Relaxed surfaces of CuIn2PSe2 (I-4m2)

Miller indices refer to the conventional cell with roughly a = 4.2 Å, c = 17.6 Å. A slab's termination, or an adsorbate's site, needn't be the most stable one. Unless it was free, the lattice is the bulk crystal's, which may come from another functional.

A (100) slab (5 Cu, 10 In, 5 P and 10 Se atoms), relaxed in r2SCAN+rVV10:
30
Lattice="4.0964 0 0 0 17.2287 0 0 0 22.5329" pbc="T T F"
Se 2.048 9.78 6.826
P 2.048 4.274 6.892
Se 2.048 15.928 6.88
In 0 5.505 7.567
Cu 0 16.807 7.597
In 0 11.054 7.691
In 2.048 14.604 9.019
In 2.048 2.951 9.105
Cu 2.048 8.867 9.102
Se 0 1.331 9.207
Se 0 7.536 9.208
P 0 13.037 9.155
Cu 0 0.075 11.266
P 2.048 4.391 11.266
In 0 5.884 11.266
Se 2.048 10.021 11.266
In 0 11.68 11.266
Se 2.048 15.981 11.266
Se 0 1.331 13.326
Se 0 7.536 13.325
In 2.048 2.951 13.428
Cu 2.048 8.867 13.431
P 0 13.037 13.378
In 2.048 14.604 13.514
In 0 11.054 14.842
Cu 0 16.807 14.936
In 0 5.505 14.966
P 2.048 4.274 15.641
Se 2.048 9.78 15.707
Se 2.048 15.928 15.653

A (100) slab (8 Cu, 16 In, 8 P and 16 Se atoms), relaxed in r2SCAN+rVV10 with the first 24 atoms held:
48
Lattice="4.0964 0 0 0 17.2287 0 0 0 28.6776" pbc="T T F"
Cu 0 0 11.266
P 2.048 4.307 11.266
In 0 5.768 11.266
Se 2.048 9.887 11.266
In 0 11.461 11.266
Se 2.048 15.956 11.266
Se 0 1.272 13.315
In 2.048 2.847 13.315
Se 0 7.342 13.315
Cu 2.048 8.614 13.315
P 0 12.922 13.315
In 2.048 14.382 13.315
Cu 0 0 15.363
P 2.048 4.307 15.363
In 0 5.768 15.363
Se 2.048 9.887 15.363
In 0 11.461 15.363
Se 2.048 15.956 15.363
Se 0 1.272 17.411
In 2.048 2.847 17.411
Se 0 7.342 17.411
Cu 2.048 8.614 17.411
P 0 12.922 17.411
In 2.048 14.382 17.411
Se 2.048 9.708 6.83
P 2.048 4.181 6.88
Se 2.048 15.822 6.907
In 0 5.414 7.556
Cu 0 16.713 7.614
In 0 10.998 7.68
In 2.048 14.496 9.047
In 2.048 2.872 9.096
Cu 2.048 8.774 9.091
Se 0 1.255 9.207
Se 0 7.426 9.21
P 0 12.932 9.209
P 2.048 4.318 19.468
Se 2.048 9.869 19.471
Se 2.048 16.04 19.467
Cu 0 0.16 19.587
In 0 5.882 19.631
In 0 11.487 19.582
In 2.048 2.383 20.998
Cu 2.048 8.099 21.064
In 2.048 14.029 21.122
Se 0 1.093 21.848
Se 0 7.208 21.77
P 0 12.796 21.797
